Relaxed point defects in CuLi5Si3O9 (P21)

Each is one defect in a periodic cell, named by the atoms that it adds and removes. Nearby atoms may have rearranged, and its site needn't be the most stable one. Unless it was free, the lattice is the bulk crystal's, which may come from another functional.

Si in place of one O atom (Cu6Li30O53Si19, charge +4), loosely relaxed in r2SCAN:
108
Lattice="-9.3568 4.6997 0.053 4.6035 4.6997 8.2136 4.7533 4.6997 -8.2665" pbc="T T T"
Cu -4.008 9.212 -8.078
Si 0.777 7.057 -7.767
O 0.924 6.77 -6.113
Li -2.218 9.561 -5.994
Si 3.803 4.816 -5.829
O -2.692 6.737 -5.819
O 4.172 6.408 -5.711
Li -1.12 7.296 -5.153
O 2.309 4.778 -5.008
Si -4.001 7.026 -4.931
O -4.445 8.663 -4.934
O -0.812 9.081 -4.839
O -0.257 4.965 -4.69
Si 1.158 5.946 -4.703
O -3.889 6.603 -3.397
O 5.498 6.692 -3.438
Si -0.773 9.433 -3.274
Li 2.492 9.478 -3.251
Li 2.56 3.998 -3.18
Li -3.895 4.677 -3.086
Si -0.752 4.755 -3.067
O -7.133 6.763 -3.126
O -0.447 11.058 -3.101
Li -3.852 9.448 -3.047
O -0.741 6.371 -2.681
O 0.628 8.667 -2.694
O -2.108 4.135 -2.588
O 0.579 3.965 -2.497
Si 0.774 7.047 -2.54
O -2.058 9.039 -2.415
Si 0.875 2.311 -2.348
Li 7.027 7.04 -2.312
Li -5.367 6.929 -2.24
Li 4.105 7.072 -2.234
Li -2.495 7.158 -2.198
O 3.939 4.28 -2.043
O 3.894 8.977 -1.991
O 1.379 6.591 -1.145
O 1.02 1.928 -0.798
O 1.004 11.281 -0.822
Li -2.25 4.719 -0.514
Si 3.898 4.664 -0.496
Li 6.995 9.307 -0.545
Li -2.258 9.368 -0.518
Si -5.518 4.709 -0.397
Si 3.86 9.331 -0.438
O -2.554 11.309 -0.355
O 4.179 6.313 -0.347
O -2.549 6.606 -0.341
O -2.606 1.951 -0.196
Cu -0.724 2.051 -0.186
O -5.203 6.339 -0.227
O 4.1 10.986 -0.186
Cu 0.705 4.721 -0.006
Cu -0.474 6.997 -0.019
Cu 0.715 9.272 -0.04
Cu -0.672 11.631 0.007
O 5.212 8.639 0.311
O -4.117 8.685 0.309
O -4.221 3.974 0.426
O -6.835 4.315 0.433
O 2.599 4.303 0.37
Si 5.492 6.973 0.413
Li 2.3 2.38 0.538
Si -3.845 7.036 0.501
Li 2.32 7.007 0.515
O 2.596 8.936 0.454
Li 2.198 11.788 0.523
O -0.971 8.889 0.813
O -0.945 4.285 0.868
O 8.185 9.006 0.897
Li -1.957 2.853 1.897
O 5.431 6.665 1.997
O -3.901 6.749 2.075
Li 2.181 9.494 2.219
Li 2.303 4.62 2.269
Li 5.308 8.498 2.296
Li -3.937 9.068 2.345
Si -0.822 4.804 2.41
O 2.119 6.668 2.448
Si -0.87 9.332 2.358
Li -3.908 4.843 2.505
O -0.563 6.412 2.539
O -7.287 6.734 2.486
O -0.676 10.984 2.519
O 0.5 4.06 3.132
O -2.156 4.316 3.146
Li 3.848 6.339 3.058
O 0.497 8.702 3.101
Li -5.51 7.084 3.155
Li -2.407 7.084 3.246
O -2.207 9.041 3.192
Si 0.775 2.411 3.287
Si 0.803 7.05 3.275
Li -2.5 11.038 3.261
O 3.84 4.361 3.437
O 0.741 6.642 4.82
Si 3.859 4.645 5.024
O 4.168 6.306 5.123
O -2.52 6.67 5.088
Li -2.307 9.308 5.111
Li 0.745 4.708 5.158
O 2.533 4.314 5.85
Li -0.828 7.082 5.833
O -4.138 8.662 5.753
Li 2.235 6.949 5.906
Si -3.841 7.028 5.896
O -0.833 9.003 6.278

Si in place of one O atom (Cu6Li30O53Si19, charge -2), loosely relaxed in r2SCAN:
108
Lattice="-9.3568 4.6997 0.053 4.6035 4.6997 8.2136 4.7533 4.6997 -8.2665" pbc="T T T"
O 0.816 6.671 -6.303
Li -2.293 9.401 -5.967
Li 0.814 4.732 -5.864
Si 3.827 4.697 -5.848
O -2.58 6.694 -5.765
O 4.106 6.311 -5.631
Li -0.757 7.109 -5.193
Li 2.3 7.2 -5.225
O 2.511 4.236 -5.094
O -4.177 8.704 -5.07
Si 5.456 7.003 -4.952
Si -3.865 7.069 -4.887
O -0.807 9.059 -4.89
O 2.202 6.697 -3.498
Si -0.754 4.666 -3.356
O 5.487 6.655 -3.39
O -0.482 6.321 -3.337
O -3.806 6.71 -3.33
Si -0.74 9.399 -3.322
Li 2.398 4.782 -3.228
Li -3.841 4.743 -3.066
O -7.139 6.542 -3.127
Li 2.406 9.424 -3.142
O -0.425 11.042 -3.133
Li -3.882 9.42 -2.966
O 0.607 3.898 -2.779
O 0.606 8.656 -2.737
Si 0.918 6.998 -2.571
O -2.053 4.276 -2.492
O -2.044 9.043 -2.459
Si 0.913 2.323 -2.408
Li 3.799 7.012 -2.377
Li 7.013 7.035 -2.311
Li -5.461 7.092 -2.323
Li -2.28 7.08 -2.283
O 3.827 4.326 -2.006
O 3.895 8.966 -1.987
O 1.11 11.309 -0.874
O 1.019 2.035 -0.827
Si 1.351 6.249 -0.577
Li 7.086 9.359 -0.577
Li -2.311 4.625 -0.548
Si -5.47 4.695 -0.495
Li -2.181 9.375 -0.529
Si 3.935 9.406 -0.457
O -2.602 1.914 -0.444
Si 3.84 4.734 -0.439
O -2.672 6.531 -0.45
O 4.177 11.067 -0.412
O -5.245 6.34 -0.344
O 4.319 6.353 -0.306
O -2.466 11.406 -0.342
Cu 0.226 4.451 -0.106
Cu -0.793 6.656 -0.137
Cu -0.579 11.482 -0.086
Cu -0.694 2.165 -0.019
Cu 0.789 8.374 0.017
Cu -8.618 4.419 0.146
O -3.965 8.719 0.134
O -4.131 4.005 0.255
O 5.301 8.715 0.272
Si -3.874 2.362 0.42
O -6.733 4.251 0.393
Si -3.917 7.086 0.398
Si 5.591 7.06 0.46
O 2.724 9.132 0.539
Li 2.312 11.572 0.521
Li 2.29 2.336 0.558
O 2.996 4.028 0.714
O 8.369 9.106 0.785
O -0.768 9.372 0.768
O -1.285 3.978 1.04
Li 2.811 7.247 0.977
O -3.964 6.712 1.956
O 5.476 6.659 2.004
Li 2.367 4.708 2.305
Li -3.956 9.328 2.307
Li 2.305 9.483 2.326
Li -3.946 4.789 2.383
Si -0.849 9.436 2.354
Si -0.963 4.658 2.466
O -7.36 6.61 2.515
O -0.566 6.268 2.557
O 2.155 6.617 2.625
O -0.625 11.038 2.745
Li -5.554 7.12 3.009
O -2.197 8.937 3.04
Li -2.437 7.008 3.15
O 0.465 8.658 3.091
O 0.398 3.949 3.162
Li 3.935 7.001 3.218
Li 6.925 7.038 3.209
O -2.295 4.444 3.301
Si 0.753 7.001 3.282
O 3.8 8.952 3.309
O 3.87 4.293 3.441
O 0.698 6.637 4.846
Si 3.863 4.646 4.993
O -2.513 6.698 5.028
Li -2.306 9.327 4.956
Li 0.722 4.677 5.174
O 4.143 6.29 5.157
O -4.139 8.664 5.735
O 2.534 4.275 5.804
Si -3.823 7.032 5.86
Li 2.243 7.043 5.894
Li -0.845 7.055 5.865
O -0.835 8.987 6.179

Si in place of one O atom (Cu6Li30O53Si19, charge -4), loosely relaxed in r2SCAN:
108
Lattice="-9.3568 4.6997 0.053 4.6035 4.6997 8.2136 4.7533 4.6997 -8.2665" pbc="T T T"
Cu -3.973 9.18 -7.999
O 0.788 6.711 -6.334
Si 3.714 4.646 -6.176
Li -2.364 9.423 -6.007
Li 0.813 4.785 -5.904
O -2.648 6.651 -5.768
O 4.102 6.346 -5.569
Li -0.807 7.106 -5.243
Li 2.336 7.056 -5.203
O -4.282 8.662 -5.2
O 2.49 4.499 -5.079
Si 5.457 6.999 -4.973
Si -3.908 7.092 -4.869
O -0.843 9.054 -4.947
Si -0.747 4.723 -3.44
O -0.457 6.368 -3.389
O 5.547 6.688 -3.404
O 2.245 6.823 -3.412
Si -0.758 9.41 -3.384
Li 2.486 4.925 -3.257
O -3.764 6.821 -3.29
Li 2.439 9.307 -3.201
O -0.447 11.061 -3.209
Li -3.822 4.82 -3.06
O -7.13 6.603 -2.986
Li -3.854 9.483 -2.963
O 0.634 3.968 -2.93
O 0.597 8.708 -2.79
O -2.02 4.291 -2.553
Si 0.914 7.061 -2.539
O -2.033 9.031 -2.503
Si 0.885 2.445 -2.372
Li 3.879 6.99 -2.299
Li -2.245 7.107 -2.264
Li -5.433 7.207 -2.282
Li -2.312 11.735 -2.304
O 3.928 8.955 -2.005
O 3.903 4.463 -1.938
O 0.958 11.248 -0.899
O 0.808 2.445 -0.773
Li -2.245 4.505 -0.56
Li 7.152 9.295 -0.55
O -2.58 11.208 -0.577
O -2.601 1.98 -0.488
Si -5.496 4.683 -0.51
Si 1.294 6.349 -0.53
O -2.728 6.4 -0.472
Li -2.108 9.401 -0.549
Si 3.951 9.393 -0.473
Si 4.03 4.794 -0.353
O 4.168 11.07 -0.45
O -5.293 6.336 -0.334
Cu 0.362 4.415 -0.221
Cu -0.855 6.624 -0.17
O 4.373 6.39 -0.089
Cu 0.67 8.425 0.053
Cu -0.548 11.741 0.104
O -4.155 4.013 0.243
O -3.868 8.656 0.154
O -6.766 4.197 0.341
O 5.306 8.755 0.271
Cu -0.741 1.575 0.39
Si -3.884 2.367 0.381
Si -3.918 7.019 0.403
Li 2.236 2.428 0.541
O 2.707 9.156 0.493
Li 2.223 11.528 0.477
Si 5.903 7.158 0.568
O 3.075 4.076 0.707
O -0.767 9.534 0.847
Li 2.907 7.248 0.934
O -1.161 3.937 0.971
O 7.552 8.023 1.071
O -3.971 6.647 1.957
O 5.565 6.649 2.088
Li -3.948 4.706 2.336
Li 2.402 4.731 2.29
Li -3.906 9.391 2.346
Li 2.245 9.463 2.271
Si -0.919 4.615 2.402
Si -0.872 9.42 2.426
O -0.538 6.239 2.535
O -7.339 6.637 2.493
O 2.188 6.629 2.618
Li -5.549 7.148 2.989
O -0.675 10.946 3.001
O 0.465 8.623 3.102
O -2.202 8.83 3.078
O 0.444 3.968 3.151
O -2.274 4.423 3.215
Li -2.429 6.903 3.163
Li 3.989 7.025 3.178
Li 6.97 7.257 3.228
O 3.768 9.01 3.229
Si 0.771 6.974 3.269
O 3.897 4.33 3.447
O 0.718 6.6 4.831
Si 3.904 4.668 5.005
Li -2.303 9.391 4.966
O -2.516 6.615 5.061
Li 0.751 4.63 5.157
O 4.173 6.315 5.187
O -4.096 8.644 5.699
O 2.576 4.286 5.808
Si -3.846 6.997 5.839
Li -0.832 7.03 5.841
Li 2.267 7.038 5.873
O -0.819 8.99 6.156

Si in place of one O atom (Cu6Li30O53Si19, charge +1, atomic moments summing to 0.7 μB), loosely relaxed in r2SCAN:
108
Lattice="-9.3568 4.6997 0.053 4.6035 4.6997 8.2136 4.7533 4.6997 -8.2665" pbc="T T T"
Si 0.813 7.037 -7.794
O 0.782 6.631 -6.256
Li -2.3 9.406 -5.985
Li 0.807 4.695 -5.864
Si 3.834 4.677 -5.871
O -2.583 6.655 -5.835
O 4.136 6.305 -5.727
Li -0.801 7.089 -5.211
Li 2.317 7.078 -5.186
O 2.52 4.254 -5.09
O -4.156 8.69 -5.124
Si 5.485 7.01 -5.026
Si -3.858 7.044 -4.946
O -0.835 9.025 -4.875
O 5.508 6.631 -3.472
O 2.254 6.646 -3.369
O -3.805 6.677 -3.391
Si -0.76 4.656 -3.329
Li 2.454 4.716 -3.257
O -0.476 6.316 -3.303
Si -0.786 9.381 -3.317
Li 2.458 9.388 -3.301
Li -3.834 4.719 -3.063
O -7.142 6.605 -3.068
Li -3.843 9.392 -3.077
O -0.5 11.025 -3.13
O 0.617 8.671 -2.737
O 0.612 3.988 -2.631
Si 0.9 7.024 -2.631
Li 3.917 7.036 -2.455
Si 0.908 2.374 -2.351
O -2.041 4.307 -2.434
Li -5.417 7.056 -2.363
Li 6.981 7.079 -2.352
O -2.048 8.979 -2.416
Li -2.326 7.038 -2.269
Si 0.852 11.645 -2.346
O 3.903 8.969 -2.052
O 3.902 4.315 -2.037
O 0.89 11.08 -0.825
O 0.989 2.176 -0.743
Li 7.009 9.363 -0.591
Li -2.282 9.539 -0.579
Si -5.478 4.687 -0.477
Li -2.233 4.669 -0.536
Si 3.947 4.679 -0.488
Si 3.902 9.389 -0.517
O -2.656 1.911 -0.39
O -2.649 6.547 -0.381
Si 0.804 6.577 -0.414
O 4.098 11.043 -0.364
O -2.581 11.401 -0.416
O -5.246 6.341 -0.291
O 4.16 6.332 -0.302
Cu 0.816 8.927 -0.218
Cu -0.791 2.119 -0.051
Cu 0.886 4.374 0.064
Cu -8.678 4.605 0.051
Cu -0.622 11.853 0.105
O -4.176 3.988 0.319
Cu -1.036 7.356 0.278
O -4.051 8.686 0.266
O 5.221 8.702 0.266
O -6.797 4.295 0.358
Si 5.509 7.054 0.428
O 2.651 8.962 0.41
O 2.747 4.169 0.461
Si -3.921 7.027 0.476
Li 2.194 11.719 0.476
Li -6.962 6.928 0.604
O -0.884 4.274 0.77
O 8.314 9.013 0.77
O -1.008 9.251 0.807
Li 2.812 7.134 0.965
O 5.431 6.642 1.971
O -3.956 6.67 2.026
Si -0.875 4.684 2.339
Li 2.335 9.448 2.283
Li -3.97 4.719 2.373
Li 2.415 4.661 2.366
Li -3.903 9.371 2.411
Si -0.896 9.431 2.408
O -7.307 6.65 2.459
O -0.59 6.307 2.565
O 2.126 6.585 2.583
O -0.636 11.044 2.657
O 0.476 8.67 3.021
O 0.448 3.964 3.088
O -2.233 4.305 3.069
Li -5.518 7.056 3.146
Li 3.915 6.966 3.23
Li 6.898 7.045 3.213
O -2.195 8.946 3.186
Li -2.468 7.021 3.253
Si 0.751 7.023 3.279
O 3.814 8.913 3.35
O 3.918 4.291 3.473
O 0.699 6.688 4.842
Si 3.879 4.647 5.034
Li 0.74 4.724 5.133
O -2.571 6.607 5.117
Li -2.333 9.361 5.056
O 4.179 6.299 5.202
O 2.518 4.308 5.8
O -4.169 8.601 5.836
Li -0.865 7.066 5.856
Li 2.212 7.06 5.934
O -0.823 9 6.196

Si in place of one O atom (Cu6Li30O53Si19, charge +3, atomic moments summing to 0.5 μB), loosely relaxed in r2SCAN:
108
Lattice="-9.3568 4.6997 0.053 4.6035 4.6997 8.2136 4.7533 4.6997 -8.2665" pbc="T T T"
Cu -3.986 9.203 -8.059
O 0.97 6.614 -6.354
Li -2.189 9.512 -5.965
Si 3.772 4.814 -5.827
O -2.681 6.767 -5.79
O 4.158 6.403 -5.7
Li -1.093 7.246 -5.05
O 2.284 4.757 -5.039
Si 5.519 7.078 -4.966
Si -3.995 7.048 -4.909
O -4.458 8.673 -4.929
Si 1.157 6.034 -4.784
O -0.772 9.044 -4.794
O -0.278 4.983 -4.722
O -3.867 6.631 -3.373
O 5.489 6.655 -3.427
Li 2.452 9.423 -3.257
Li 2.516 4.083 -3.17
Si -0.722 9.379 -3.22
Li -3.88 4.703 -3.077
Si -0.696 4.801 -3.086
O -7.127 6.747 -3.134
O -0.436 11.03 -3.083
Li -3.848 9.417 -3.023
O -2.075 4.199 -2.624
O -0.589 6.376 -2.635
O 0.663 8.662 -2.595
O 0.594 3.942 -2.515
Si 0.884 2.302 -2.354
Si 0.983 7.029 -2.367
O -2.043 9.014 -2.395
Li 3.992 7.012 -2.306
Li -2.334 11.705 -2.273
Li -5.378 6.951 -2.244
Li -2.415 7.122 -2.192
O 3.921 4.268 -2.016
O 3.86 8.921 -2.031
O 1.034 1.904 -0.807
O 1.138 6.728 -0.764
O 1.019 11.334 -0.815
Li 7.024 9.319 -0.589
Li -2.198 4.708 -0.527
Si 3.873 4.659 -0.469
Si 3.857 9.34 -0.497
Li -2.275 9.368 -0.514
O -2.596 1.966 -0.426
Si -5.52 4.703 -0.413
O 4.113 11.005 -0.375
O -2.568 11.299 -0.366
O 4.15 6.312 -0.338
O -2.599 6.582 -0.328
Cu -0.722 2.076 -0.21
O -5.233 6.336 -0.217
Cu 0.647 4.88 -0.032
Cu -0.66 7.007 0.036
Cu 0.721 9.316 -0.003
Cu -0.689 11.605 -0.031
O 5.219 8.654 0.238
Si -3.944 2.338 0.333
O -4.128 8.681 0.325
O -4.197 3.962 0.351
O -6.814 4.29 0.442
O 2.589 4.285 0.405
Si 5.475 6.992 0.387
Si -3.886 7.03 0.514
O 2.631 9.011 0.476
Li 2.22 11.768 0.54
Li 2.259 2.39 0.551
Li 2.349 7.08 0.616
O -0.994 8.958 0.829
O -0.925 4.183 0.893
O 8.199 9.03 0.881
Li -1.994 2.836 1.916
O 5.421 6.72 1.979
O -3.923 6.742 2.088
Li 5.305 8.577 2.243
Li 2.296 4.623 2.275
Li 2.256 9.523 2.278
Si -0.816 4.765 2.412
Li -3.937 9.028 2.352
Si -0.879 9.354 2.378
Li -3.914 4.823 2.519
O -0.556 6.379 2.542
O -7.295 6.693 2.501
O 2.129 6.679 2.488
O -0.674 10.997 2.564
O -2.17 4.318 3.134
Li 3.87 6.353 3.062
O 0.48 8.697 3.11
O 0.503 4.034 3.155
Li -5.526 7.05 3.182
Li -2.401 7.06 3.248
O -2.22 9.041 3.2
Li -2.514 11.093 3.244
Si 0.791 7.049 3.286
O 3.844 4.357 3.415
O 0.73 6.643 4.83
Si 3.864 4.63 5.005
O 4.173 6.289 5.116
O -2.516 6.641 5.082
Li -2.317 9.349 5.099
Li 0.737 4.692 5.164
O -4.128 8.651 5.716
O 2.54 4.269 5.816
Li 2.263 7.008 5.842
Li -0.841 7.082 5.839
Si -3.831 7.019 5.889
O -0.851 9.025 6.253

Si in place of one O atom (Cu6Li30O53Si19, charge -1, atomic moments summing to 0.6 μB), loosely relaxed in r2SCAN:
108
Lattice="-9.3568 4.6997 0.053 4.6035 4.6997 8.2136 4.7533 4.6997 -8.2665" pbc="T T T"
O 0.829 6.621 -6.272
Li -2.347 9.389 -6.005
Li 0.813 4.696 -5.881
Si 3.827 4.667 -5.855
O -2.6 6.665 -5.818
O 4.125 6.288 -5.677
Li -0.785 7.114 -5.262
Li 2.325 7.114 -5.177
O 2.516 4.242 -5.072
O -4.171 8.679 -5.087
Si 5.47 6.984 -4.969
O -0.863 9.065 -4.956
Si -3.861 7.039 -4.905
O -0.418 6.329 -3.48
Si -0.713 4.679 -3.435
O 5.494 6.583 -3.42
O 2.285 6.684 -3.379
Si -0.773 9.393 -3.391
O -3.777 6.694 -3.345
Li 2.468 9.381 -3.257
Li 2.444 4.773 -3.222
O -0.47 11.036 -3.168
O -7.113 6.536 -3.056
Li -3.777 4.74 -3.001
Li -3.866 9.358 -3.033
O 0.661 3.932 -2.868
O 0.637 8.69 -2.903
Si 0.904 7.048 -2.648
O -1.957 4.346 -2.476
O -2.03 8.996 -2.478
Si 0.93 2.379 -2.398
Li 3.891 7.029 -2.4
Li 6.98 7.059 -2.352
Si 0.878 11.648 -2.363
Li -5.419 7.044 -2.315
Li -2.247 7.034 -2.262
O 3.857 4.3 -1.976
O 3.943 8.97 -2.013
O 1.012 2.291 -0.786
O 0.941 11.122 -0.838
Li -1.762 4.856 -0.577
Si 0.719 6.44 -0.58
Li 7.048 9.348 -0.574
Li -2.308 9.487 -0.608
Si -5.468 4.673 -0.457
Si 3.935 9.405 -0.481
O -2.626 1.901 -0.414
Si 3.918 4.648 -0.413
O -2.666 6.525 -0.401
O 4.156 11.059 -0.383
O -2.635 11.382 -0.434
O -5.257 6.323 -0.269
Cu 0.913 8.683 -0.278
O 4.135 6.31 -0.232
Cu -0.75 2.139 -0.057
Cu 1.006 4.388 -0.099
Cu -0.726 11.542 -0.016
Cu -8.698 4.475 0.088
Cu -1.024 7.444 0.193
O -3.997 8.679 0.215
O -6.818 4.268 0.328
O 5.243 8.688 0.302
O -4.195 3.983 0.371
Si -3.89 2.352 0.462
Si -3.91 7.026 0.463
Si 5.487 7.032 0.463
O 2.69 9.079 0.463
Li 2.231 11.607 0.481
Li -7 6.922 0.635
O 2.886 4.047 0.651
Li 2.596 7.13 0.827
O 8.326 8.988 0.792
O -0.889 4.073 0.904
O -1.134 9.325 0.864
O 5.49 6.61 2.002
O -3.947 6.696 2.023
Li 2.288 9.448 2.267
Si -0.867 4.637 2.389
Li -3.942 4.739 2.359
Li 2.398 4.664 2.374
Li -3.886 9.322 2.424
Si -0.929 9.42 2.441
O -7.338 6.612 2.5
O -0.564 6.264 2.584
O 2.134 6.585 2.555
O -0.642 11.025 2.745
O 0.468 8.659 3.009
O -2.24 4.345 3.144
Li -5.533 7.072 3.097
O 0.442 3.939 3.207
Li -2.43 6.972 3.24
Li 3.908 6.975 3.155
Li 6.914 7.041 3.245
Si 0.763 7.014 3.258
O -2.193 8.904 3.258
O 3.774 8.909 3.256
O 3.912 4.284 3.483
O 0.749 6.704 4.834
Si 3.887 4.639 5.041
Li 0.758 4.734 5.15
O -2.534 6.618 5.118
Li -2.308 9.323 5.094
O 4.186 6.282 5.204
O 2.531 4.282 5.813
O -4.155 8.602 5.833
Li -0.822 7.062 5.859
Li 2.259 7.113 5.935
O -0.777 8.984 6.216

Si in place of one O atom (Cu6Li30O53Si19, charge -3, atomic moments summing to 0.6 μB), loosely relaxed in r2SCAN:
108
Lattice="-9.3568 4.6997 0.053 4.6035 4.6997 8.2136 4.7533 4.6997 -8.2665" pbc="T T T"
Cu -4.011 9.217 -8.014
O 0.798 6.692 -6.31
Si 3.736 4.657 -6.199
Li -2.409 9.407 -6.021
Li 0.807 4.78 -5.916
O -2.649 6.627 -5.815
O 4.126 6.353 -5.582
Li -0.824 7.113 -5.295
O -4.28 8.64 -5.202
O 2.501 4.522 -5.11
Li 2.357 6.965 -5.133
Si 5.485 6.99 -4.967
O -0.897 9.048 -4.983
Si -3.907 7.057 -4.908
Si -0.698 4.712 -3.473
O -0.384 6.355 -3.501
O 5.572 6.615 -3.415
Si -0.788 9.389 -3.423
Li 2.533 4.872 -3.266
O -3.764 6.77 -3.33
O 2.326 6.773 -3.273
Li 2.496 9.288 -3.265
O -0.477 11.036 -3.22
Li -3.777 4.799 -3.001
O -7.101 6.596 -3.031
Li -3.866 9.408 -3.041
O 0.677 3.968 -2.936
O 0.626 8.71 -2.926
Si 0.906 7.081 -2.609
O -1.941 4.374 -2.51
O -2.022 8.973 -2.498
Si 0.925 2.434 -2.392
Li 7.026 7.063 -2.373
Li 4.001 6.99 -2.28
Li -5.414 7.147 -2.293
Li -2.246 7.048 -2.248
O 3.972 8.971 -2.026
O 3.914 4.396 -1.935
O 0.859 11.078 -0.882
O 0.899 2.419 -0.794
Li -1.78 4.792 -0.56
Li -2.309 9.467 -0.618
O -2.706 11.23 -0.621
O -2.603 1.971 -0.46
Si -5.492 4.665 -0.473
Si 0.688 6.464 -0.546
Si 3.964 9.407 -0.495
Li 7.149 9.35 -0.55
Si 3.979 4.766 -0.36
O -2.697 6.504 -0.399
O 4.162 11.076 -0.426
O -5.3 6.321 -0.271
Cu 0.895 8.696 -0.264
Cu 0.969 4.399 -0.118
O 4.201 6.379 -0.123
Cu -0.601 11.737 0.086
Cu -1.067 7.457 0.225
O -4.182 4.012 0.319
O -6.811 4.187 0.311
O -3.994 8.661 0.275
O 5.268 8.758 0.295
Cu -0.721 1.663 0.398
Si -3.877 2.377 0.411
O 2.689 9.125 0.433
Si -3.942 7.008 0.473
Li 2.192 11.575 0.459
O 2.884 4.101 0.621
Li -7.069 6.986 0.604
Si 5.872 7.186 0.568
Li 2.699 7.144 0.801
O -0.869 3.996 0.901
O -1.137 9.351 0.893
O 7.521 8.037 1.027
O -3.965 6.626 2.022
O 5.551 6.618 2.055
Li 2.252 9.434 2.246
Li -3.941 4.657 2.34
Si -0.847 4.585 2.378
Li 2.407 4.674 2.351
Li -3.863 9.386 2.408
O -7.314 6.638 2.49
O 2.151 6.598 2.54
Si -0.954 9.383 2.475
O -0.554 6.228 2.567
O -0.675 10.94 2.895
O 0.458 8.621 3.011
O -2.226 4.317 3.131
Li 3.955 6.995 3.098
Li -5.532 7.087 3.078
O 0.49 3.967 3.208
Li -2.436 6.888 3.233
Si 0.77 6.984 3.245
Li 6.968 7.256 3.198
O 3.763 8.949 3.218
O -2.211 8.809 3.267
O 3.924 4.307 3.467
O 0.765 6.675 4.822
Si 3.917 4.653 5.029
O -2.528 6.551 5.126
Li -2.31 9.38 5.072
Li 0.788 4.701 5.15
O 4.204 6.297 5.199
O 2.572 4.291 5.812
Li -0.815 7.047 5.841
O -4.118 8.583 5.773
Si -3.881 6.928 5.866
Li 2.295 7.114 5.924
O -0.788 8.995 6.19

Si in place of one Cu atom (Cu5Li30O54Si19, charge +3), loosely relaxed in r2SCAN:
108
Lattice="-9.3568 4.6997 0.053 4.6035 4.6997 8.2136 4.7533 4.6997 -8.2665" pbc="T T T"
Si 0.85 7.058 -7.754
O 0.826 6.665 -6.212
Li -2.202 9.386 -5.966
Si 3.863 4.71 -5.864
O -2.514 6.666 -5.857
Li 0.837 4.727 -5.822
O 4.156 6.333 -5.702
Li -0.75 6.995 -5.15
O 2.549 4.306 -5.067
O -4.127 8.692 -5.142
Li 2.312 7.033 -5.013
Si 5.526 7.015 -5.023
Si -3.813 7.051 -4.999
O -0.716 8.906 -4.727
O -3.808 6.644 -3.455
O 5.52 6.657 -3.463
Li 2.584 9.486 -3.325
Si -0.728 4.673 -3.17
Li 2.439 4.694 -3.21
O -7.136 6.575 -3.153
Si -0.859 9.432 -3.244
Li -3.8 4.71 -3.084
Li -3.88 9.412 -3.09
O -0.528 11.053 -3.147
O 2.177 6.685 -3.022
O -0.469 6.346 -2.868
O 0.645 3.958 -2.546
Si 0.935 2.317 -2.377
O -2.05 4.271 -2.377
Li -5.412 7.027 -2.401
Li 3.972 7.06 -2.399
Si 0.858 7.096 -2.289
Li 6.929 7.109 -2.284
O 0.542 8.816 -2.326
O -2.102 9.023 -2.349
Li -2.418 7.065 -2.225
O 3.926 4.277 -2.061
O 3.915 9.022 -2.065
O 0.815 10.887 -0.908
O 1.028 2.003 -0.79
O 0.932 7.351 -0.64
Li 7.033 9.407 -0.577
Li -2.383 4.613 -0.529
Si -5.459 4.699 -0.49
Si 3.92 4.672 -0.524
Si 0.848 9.169 -0.522
Li -2.348 9.439 -0.488
Si 3.878 9.454 -0.544
O -2.629 1.929 -0.362
O 4.126 6.333 -0.351
O -2.589 6.619 -0.354
O -5.218 6.347 -0.297
O 4.108 11.073 -0.317
O -2.614 11.383 -0.331
Cu -0.744 2.151 -0.094
Cu 0.743 4.355 0.089
Cu -8.635 4.615 0.055
Cu -0.684 6.469 0.12
Cu -0.648 11.924 0.138
O 2.377 9.184 0.151
O -4.153 4 0.317
O -4.131 8.68 0.322
O 5.041 8.688 0.344
O -6.758 4.273 0.362
O 2.606 4.347 0.361
Si -3.891 7.016 0.496
Si 5.424 7.043 0.461
Li 2.277 11.789 0.514
Li 2.332 6.633 0.57
Li -6.993 6.985 0.587
O -0.41 9.19 0.557
O -1.003 4.377 0.788
O 8.341 9.049 0.771
O -3.947 6.613 2.037
O 5.401 6.657 2.004
Si -0.7 9.413 2.209
Li 2.431 4.66 2.349
Li -3.921 4.678 2.408
Si -0.869 4.674 2.382
O 2.131 6.613 2.423
Li -3.91 9.417 2.38
Li 2.391 9.449 2.355
O -0.562 6.311 2.535
O -7.265 6.631 2.469
O -0.536 11.032 2.467
O -2.089 8.921 2.779
O 0.576 8.67 2.966
O 0.488 3.97 3.065
Li -2.423 7.045 3.138
Li -5.493 7.083 3.113
Li 3.883 7.074 3.141
O -2.188 4.268 3.17
Si 0.802 7.011 3.222
Li 6.919 7.062 3.151
O 3.932 4.271 3.477
O 3.862 9.113 3.463
O 0.761 6.681 4.783
Li -2.232 9.371 4.914
Si 3.866 4.656 5.029
Li 0.782 4.725 5.109
O -2.559 6.653 5.099
O 4.176 6.3 5.17
O 2.519 4.319 5.823
Li -0.795 7.11 5.818
Si -3.917 6.971 5.851
Li 2.24 7.037 5.938
O -4.184 8.593 5.869
O -0.801 9.013 6.177
